Tetragonal Cs2PbF2I4 from first principles

Cs2PbF2I4 was built from Cs2PbF2Cl4 (I4/mmm; itself a constructed crystal) by replacing Cl by I.

VASP relaxed the cell in HSE06, with PBE PAW potentials (F, I_GW, Cs_sv, Pb_d), a 520 eV cutoff, Gaussian smearing of 0.02 eV, 25% exact exchange screened at 0.2 1/Å, and energies, forces and stresses corrected to twice the k-points along each axis by r2SCAN's change. A copy was also relaxed with r2SCAN (VASP).

Computing times, on virtual CPUs of a shared Intel Xeon server
Method | k-points | One run
HSE06 (VASP) | 2×2×2 | not given
r2SCAN (VASP) | 5×5×5 | not given
SCAN (GPAW) | 5×5×5 | 13 min on 2 CPUs
Hartree-Fock (VASP) | 3×3×3 | not given
One run is the wall time to compute the 9-atom cell from scratch, at fixed geometry with those k-points, plus any analysis of its bands, orbitals and charges, which differs between methods. Semilocal runs correct the energies, forces and stresses of HSE06 (VASP) for a coarse k-mesh, and a single run's time leaves them out.

A machine-learned potential finds that this structure, once disturbed, distorts and gains at least 54 meV per atom. Spin-orbit coupling is left out of the properties listed below, though the crystal holds I and Pb. The formation energy's elemental references include the I2 molecule. The HSE06 k-mesh is coarse, which can put its gap about 0.05 eV off.

Property | HSE06 | r2SCAN
Band gap (eV) | 1.30 | 0.54
Formation energy (eV/atom) | −1.443 | −1.583
Volume per atom (Å³) | 43.12 | 41.71
Harmonic-mean electron mass (m_e) | 0.493 | 0.439

In HSE06 the gap is direct; the valence edge is mainly I p; the conduction edge is mainly I p, Pb s and F p. Hartree-Fock typically makes a semiconductor's gap 5.9 eV too wide. Hartree-Fock in the program VASP disagrees on the band gap, giving 6.48 eV. Local-orbital PBEsol+D3 in the program SIESTA disagrees on the band gap, giving 0.00 eV. TASK in the program GPAW has no result, as it didn't converge within the allowed steps.

At 0 K, the machine-learned potential PET-MAD-S 1.6 finds it unstable, with imaginary vibration at the zone centre (down to 36i cm⁻¹).

The crystal is tetragonal (I4/mmm). Its primitive cell in extended XYZ format, in Å:
9
Lattice="-4.1686 4.1686 5.5826 4.1686 -4.1686 5.5826 4.1686 4.1686 -5.5826" pbc="T T T"
F 0 0 2.106
F 0 0 9.06
I 2.063 2.063 0
I 2.106 2.106 5.583
I 2.106 -2.106 5.583
I -2.106 2.106 5.583
Cs 0 4.169 2.791
Cs 4.169 0 2.791
Pb 0 0 0